Relaxed point defects in ZnNiSi2O6 (C2/c)

Each is one defect in a periodic cell, named by the atoms that it adds and removes. Nearby atoms may have rearranged, and its site needn't be the most stable one. Unless it was free, the lattice is the bulk crystal's, which may come from another functional.

One O vacancy (Ni12O71Si24Zn12), relaxed in r2SCANh:
119
Lattice="-1.8341 -8.9894 4.9253 5.9707 0 9.8539 -11.4731 0 4.9219" pbc="T T T"
Ni -0.47 -0.859 1.247
O -0.026 -0.73 3.208
Si -4.302 -0.779 3.621
Zn -1.395 -2.181 3.694
Si 1.505 -0.774 3.778
O -2.771 -0.769 4.196
O -2.723 -6.64 4.461
O -0.414 -4.664 4.807
O -5.258 -0.279 4.838
O -3.247 -4.151 4.99
O -0.871 -2.22 5.544
O -5.751 -3.741 5.633
O -0.941 -8.223 5.723
Si -5.176 -8.189 6.11
Ni -7.12 -5.36 6.146
Si -10.007 -3.716 6.068
Si -0.349 -3.643 6.082
Zn -7.115 -2.348 6.135
Si -4.225 -3.693 6.201
Ni -2.307 -0.861 6.164
Zn -2.177 -6.776 6.468
O -8.485 -3.742 6.647
O 1.177 -3.724 6.65
O -3.649 -8.208 6.697
O -3.708 -2.27 6.745
O -10.976 -4.271 7.249
O -6.154 -8.71 7.306
O -1.327 -4.064 7.307
O -4.17 -4.727 7.469
O -8.986 -0.242 7.521
O 0.64 -0.249 7.494
O -6.656 -2.191 8.007
O 2.997 -2.185 8.042
O -11.477 -6.684 8.065
O -6.659 -5.249 8.109
O -1.847 -0.754 8.124
Si -1.323 -5.326 8.375
Ni -3.305 -8.197 8.649
Zn 1.617 -6.658 8.604
Zn -8.038 -6.638 8.605
Si -10.93 -5.252 8.553
Ni -8.033 -3.62 8.613
Ni 1.604 -3.642 8.612
Zn -3.202 -2.174 8.601
Si -6.108 -0.783 8.561
Si 3.529 -0.765 8.574
Si -5.13 -5.267 8.667
Si -0.321 -0.779 8.694
O 0.194 -5.322 9.043
O -9.399 -5.233 9.113
O -4.581 -0.772 9.13
O 5.055 -0.737 9.142
O -4.581 -6.688 9.199
O -9.427 -2.192 9.225
O 0.239 -2.195 9.211
O -2.261 -4.848 9.653
O -7.07 -0.285 9.777
O 2.575 -0.237 9.78
O -5.08 -4.257 9.947
O -9.916 -8.793 9.974
O -0.28 -8.721 9.957
O -2.735 -2.377 10.449
O -7.571 -6.809 10.468
O 2.071 -6.815 10.472
O -2.771 -8.213 10.572
O 2.056 -3.783 10.578
O -7.567 -3.742 10.579
Si -2.193 -3.818 10.929
Si -7.034 -8.222 11.018
Zn -4.143 -6.816 11.097
Ni -8.941 -5.361 11.073
Ni 0.678 -5.397 11.053
Zn 0.681 -2.379 11.067
Zn -8.917 -2.335 11.089
Ni -4.12 -0.901 11.088
Si -10.867 -8.23 11.158
Si -1.247 -8.208 11.158
Si 3.581 -3.757 11.16
Si -6.042 -3.741 11.152
O -0.674 -3.811 11.531
O -5.504 -8.23 11.579
O -10.31 -6.806 11.651
O -0.702 -6.796 11.691
O -5.498 -2.329 11.696
O 4.111 -2.33 11.694
O -3.16 -4.353 12.123
O -7.993 -8.724 12.233
O 1.633 -8.724 12.232
O -5.997 -4.788 12.405
O 3.648 -4.798 12.42
O -1.179 -0.246 12.436
O 1.13 -2.189 12.925
O -3.665 -6.726 12.977
O -8.488 -5.256 13.039
O 1.173 -5.28 13.049
O -3.683 -0.76 13.044
Si -3.113 -5.292 13.455
Ni -0.233 -3.654 13.517
Ni -5.054 -8.134 13.558
Zn -0.203 -6.649 13.551
Si -6.964 -5.285 13.617
Zn -5.056 -2.135 13.563
Si -2.16 -0.799 13.609
Si 2.693 -5.281 13.659
O -1.591 -5.255 14.034
O -1.622 -2.228 14.114
O -6.428 -6.697 14.169
O -4.08 -4.699 14.62
O -2.103 -8.75 14.893
O -6.915 -4.244 14.874
O 0.24 -6.782 15.427
O -4.583 -2.284 15.431
O -4.604 -8.259 15.525
Si -8.861 -8.222 15.953
Zn -5.971 -6.861 16.045
Si -3.073 -8.221 16.083
O -7.347 -8.233 16.55
O -2.544 -6.791 16.596
Ni -6.92 -8.071 18.539
